Relaxed structures: F-43m GaAs(100) on Pm-3m PbTiO3(100)

2 cells of GaAs(100) on 2 of PbTiO3(100), with [001] along [011]; the film is strained by −1.6% and −1.6% in the plane and +1.5% along its normal. The learned potential PET-MAD placed the film on the substrate, for up to three pairs of terminations. DFT then relaxed up to 6 Å on each side of the interface, with the rest of the substrate held and the rest of the film rigid, and the same atoms of each slab alone.

The interface (16 As, 16 Ga, 30 O, 10 Pb and 10 Ti atoms), relaxed in r2SCAN+rVV10:
82
Lattice="3.9296 3.9296 0 -3.9296 3.9296 0 0 0 53.76" pbc="T T F"
O 1.829 1.958 6.544
O 1.829 5.888 6.544
Pb -3.491 3.977 6.558
Pb 0.438 3.977 6.558
Ti -1.837 1.986 8.418
O -2.087 3.921 8.427
O 1.842 3.921 8.427
Ti -1.837 5.916 8.418
O -0.039 1.934 8.465
O -0.039 5.864 8.465
O 1.879 1.951 10.44
O 1.879 5.88 10.44
Pb -3.72 3.962 10.473
Pb 0.21 3.962 10.473
Ti -1.965 1.965 12.401
O 0 1.965 12.401
Ti 1.965 1.965 12.401
O -1.965 3.93 12.401
O 1.965 3.93 12.401
O 0 5.894 12.401
Pb 0 0 14.366
O -1.965 1.965 14.366
O 1.965 1.965 14.366
Pb 0 3.93 14.366
Ti -1.965 1.965 16.331
O 0 1.965 16.331
Ti 1.965 1.965 16.331
O -1.965 3.93 16.331
O 1.965 3.93 16.331
O 0 5.894 16.331
Pb 0 0 18.295
O -1.965 1.965 18.295
O 1.965 1.965 18.295
Pb 0 3.93 18.295
O 0.038 1.908 20.24
Ti 1.894 2.003 20.241
O -1.879 3.907 20.2
O 0.039 5.888 20.246
Ti 1.893 5.944 20.238
O 1.999 3.905 20.312
O -1.883 2.054 22.232
O -1.905 5.757 22.23
Pb -0.181 3.967 22.276
Pb 3.81 3.99 22.278
O 1.995 3.927 24
Ti 1.833 2.064 24.12
Ti 1.828 5.819 24.12
O 0.048 5.894 24.149
O 0.054 1.943 24.158
O -1.882 3.918 24.363
Ga -1.803 3.925 26.244
As 2.081 2.254 26.909
As 2.079 5.596 26.909
Ga 0.121 1.951 28.365
Ga 0.122 5.898 28.367
As -3.806 3.925 29.814
As 0.086 3.924 29.8
Ga -1.856 3.924 31.247
Ga 2.065 3.924 31.222
As -1.858 1.96 32.666
As -1.858 5.889 32.666
Ga 0.107 1.96 34.099
Ga 0.107 5.889 34.099
As -3.823 3.924 35.533
As 0.107 3.924 35.533
Ga -1.858 3.924 36.967
Ga 2.071 3.924 36.967
As -1.858 1.96 38.4
As -1.858 5.889 38.4
Ga 0.107 1.96 39.834
Ga 0.107 5.889 39.834
As -3.823 3.924 41.268
As 0.107 3.924 41.268
Ga -1.858 3.924 42.702
Ga 2.071 3.924 42.702
As -1.857 1.956 44.126
As -1.858 5.894 44.125
Ga 0.106 1.96 45.592
Ga 0.106 5.889 45.591
As -3.51 3.925 47.119
As -0.211 3.925 47.115
Ga 2.07 3.924 47.227

The strained slab of F-43m GaAs(100) alone (16 As and 16 Ga atoms), relaxed in r2SCAN+rVV10:
32
Lattice="3.9296 3.9296 0 -3.9296 3.9296 0 0 0 33.6" pbc="T T F"
Ga -1.855 3.926 6.495
As 2.075 2.274 6.648
As 2.075 5.578 6.649
Ga 0.11 1.961 8.182
Ga 0.11 5.891 8.182
As -3.815 3.926 9.636
As 0.104 3.926 9.636
Ga -1.856 3.927 11.069
Ga 2.074 3.927 11.062
As -1.857 1.962 12.496
As -1.857 5.892 12.496
Ga 0.107 1.962 13.93
Ga 0.107 5.892 13.93
As -3.822 3.927 15.364
As 0.107 3.927 15.364
Ga -1.857 3.927 16.798
Ga 2.072 3.927 16.798
As -1.857 1.962 18.231
As -1.857 5.892 18.231
Ga 0.107 1.962 19.665
Ga 0.107 5.892 19.665
As -3.822 3.927 21.099
As 0.107 3.927 21.099
Ga -1.857 3.927 22.532
Ga 2.072 3.927 22.532
As -1.857 1.958 23.957
As -1.857 5.896 23.956
Ga 0.107 1.962 25.423
Ga 0.106 5.891 25.422
As -3.51 3.927 26.95
As -0.21 3.928 26.946
Ga 2.07 3.926 27.058

The interface (16 As, 16 Ga, 30 O, 10 Pb and 10 Ti atoms), relaxed in r2SCAN+rVV10:
82
Lattice="3.9296 3.9296 0 -3.9296 3.9296 0 0 0 56" pbc="T T F"
O 0.057 2.022 7.57
O -1.902 3.98 7.574
O 2.028 3.98 7.574
O 0.057 5.951 7.57
Ti 1.885 1.895 7.714
Ti 1.885 5.824 7.714
Pb -0.122 3.829 9.406
Pb 3.807 3.829 9.406
O -1.912 2.011 9.539
O -1.912 5.941 9.539
O 0.043 2.012 11.537
O -1.908 3.965 11.539
O 2.021 3.965 11.539
O 0.042 5.941 11.537
Ti 1.895 1.903 11.559
Ti 1.895 5.833 11.559
Pb 0 0 13.48
O -1.965 1.965 13.48
O 1.965 1.965 13.48
Pb 0 3.93 13.48
Ti -1.965 1.965 15.444
O 0 1.965 15.444
Ti 1.965 1.965 15.444
O -1.965 3.93 15.444
O 1.965 3.93 15.444
O 0 5.894 15.444
Pb 0 0 17.409
O -1.965 1.965 17.409
O 1.965 1.965 17.409
Pb 0 3.93 17.409
Ti -1.965 1.965 19.374
O 0 1.965 19.374
Ti 1.965 1.965 19.374
O -1.965 3.93 19.374
O 1.965 3.93 19.374
O 0 5.894 19.374
Pb -3.766 3.921 21.324
Pb 0.162 3.966 21.326
O 1.878 5.893 21.332
O 1.904 1.956 21.357
Ti -1.831 1.982 23.345
O -0.018 2.118 23.343
O -2.22 3.942 23.322
O -0.076 5.714 23.283
Ti -1.875 5.899 23.293
O 2.013 3.907 23.361
O 1.754 5.916 25.154
Pb -3.57 3.857 25.304
Pb 0.367 4.029 25.26
O 1.904 1.922 25.399
Ga -1.939 5.889 27.317
As -1.99 3.658 28.078
As 1.941 4.193 28.07
Ga -0.008 3.91 29.566
Ga 3.918 3.94 29.566
As -0.034 1.96 31.013
As -0.054 5.89 30.989
Ga 1.927 1.96 32.437
Ga 1.914 5.89 32.422
As -2.006 3.925 33.862
As 1.924 3.925 33.862
Ga -0.041 3.925 35.295
Ga 3.889 3.925 35.295
As -0.041 1.96 36.729
As -0.041 5.89 36.729
Ga 1.924 1.96 38.163
Ga 1.924 5.89 38.163
As -2.006 3.925 39.596
As 1.924 3.925 39.596
Ga -0.041 3.925 41.03
Ga 3.889 3.925 41.03
As -0.041 1.96 42.464
As -0.041 5.89 42.464
Ga 1.924 1.96 43.898
Ga 1.924 5.89 43.898
As -2.005 3.921 45.322
As 1.924 3.93 45.321
Ga -0.041 3.925 46.788
Ga 3.888 3.925 46.787
As 0.272 1.961 48.315
As -0.358 5.891 48.311
Ga 1.922 5.889 48.423

The interface (16 As, 16 Ga, 30 O, 10 Pb and 10 Ti atoms), relaxed in r2SCAN+rVV10:
82
Lattice="3.9296 3.9296 0 -3.9296 3.9296 0 0 0 57.6" pbc="T T F"
O 0.057 2.022 6.776
O -1.902 3.98 6.78
O 2.028 3.98 6.78
O 0.057 5.951 6.776
Ti 1.885 1.895 6.92
Ti 1.885 5.824 6.92
Pb -0.122 3.829 8.611
Pb 3.807 3.829 8.611
O -1.912 2.011 8.745
O -1.912 5.941 8.745
O 0.043 2.012 10.743
O -1.908 3.965 10.745
O 2.021 3.965 10.745
O 0.042 5.941 10.743
Ti 1.895 1.903 10.765
Ti 1.895 5.833 10.765
Pb 0 0 12.685
O -1.965 1.965 12.685
O 1.965 1.965 12.685
Pb 0 3.93 12.685
Ti -1.965 1.965 14.65
O 0 1.965 14.65
Ti 1.965 1.965 14.65
O -1.965 3.93 14.65
O 1.965 3.93 14.65
O 0 5.894 14.65
Pb 0 0 16.615
O -1.965 1.965 16.615
O 1.965 1.965 16.615
Pb 0 3.93 16.615
Ti -1.965 1.965 18.579
O 0 1.965 18.579
Ti 1.965 1.965 18.579
O -1.965 3.93 18.579
O 1.965 3.93 18.579
O 0 5.894 18.579
Pb -0.094 3.835 20.502
Pb -0.09 7.761 20.497
O -1.943 2.025 20.552
O -1.909 5.912 20.553
O 0.027 2.361 22.457
O 2.354 3.955 22.452
Ti 1.859 1.869 22.561
O -2.252 3.949 22.635
O 0.019 5.62 22.642
Ti 1.878 5.79 22.566
O -1.678 1.837 24.42
O 1.831 2.239 24.424
Pb 3.63 3.742 24.425
Pb -0.146 3.606 24.472
As -0.06 1.699 27.295
Ga -1.529 1.861 29.096
Ga 1.412 1.859 29.098
As -2.003 3.826 30.455
As 1.892 3.825 30.452
Ga -0.054 3.83 31.921
Ga -0.056 7.722 31.887
As -0.055 1.84 33.326
As -0.055 5.785 33.345
Ga -2.02 5.78 34.764
Ga 1.91 5.78 34.764
As -2.02 3.815 36.198
As 1.91 3.815 36.198
Ga -0.055 3.815 37.632
Ga -0.055 7.745 37.632
As -0.055 1.851 39.066
As -0.055 5.78 39.066
Ga -2.02 5.78 40.499
Ga 1.91 5.78 40.499
As -2.02 3.815 41.933
As 1.91 3.815 41.933
Ga -0.055 3.815 43.367
Ga -0.055 7.745 43.367
As -0.055 1.851 44.8
As -0.055 5.78 44.8
Ga -2.041 5.784 46.238
Ga 1.93 5.782 46.233
As -2.024 3.816 47.688
As 1.903 3.82 47.691
Ga -0.061 4.293 49.049
Ga -0.06 7.266 49.042
As -0.091 5.784 50.843

The strained slab of F-43m GaAs(100) alone (16 As and 16 Ga atoms), relaxed in r2SCAN+rVV10:
32
Lattice="3.9296 3.9296 0 -3.9296 3.9296 0 0 0 38.4" pbc="T T F"
As -0.063 1.78 7.42
Ga -1.534 1.833 9.218
Ga 1.404 1.833 9.221
As -2.023 3.798 10.586
As 1.895 3.799 10.586
Ga -0.064 3.814 12.045
Ga -0.064 7.706 12.034
As -0.065 1.829 13.463
As -0.065 5.763 13.481
Ga -2.03 5.763 14.902
Ga 1.9 5.763 14.902
As -2.03 3.798 16.335
As 1.9 3.798 16.335
Ga -0.065 3.798 17.769
Ga -0.065 7.728 17.769
As -0.065 1.834 19.203
As -0.065 5.763 19.203
Ga -2.03 5.763 20.637
Ga 1.9 5.763 20.637
As -2.03 3.798 22.07
As 1.9 3.798 22.07
Ga -0.065 3.798 23.504
Ga -0.065 7.728 23.504
As -0.065 1.834 24.938
As -0.065 5.763 24.938
Ga -2.05 5.767 26.375
Ga 1.92 5.765 26.371
As -2.033 3.799 27.826
As 1.893 3.803 27.828
Ga -0.071 4.276 29.186
Ga -0.069 7.249 29.179
As -0.101 5.767 30.98
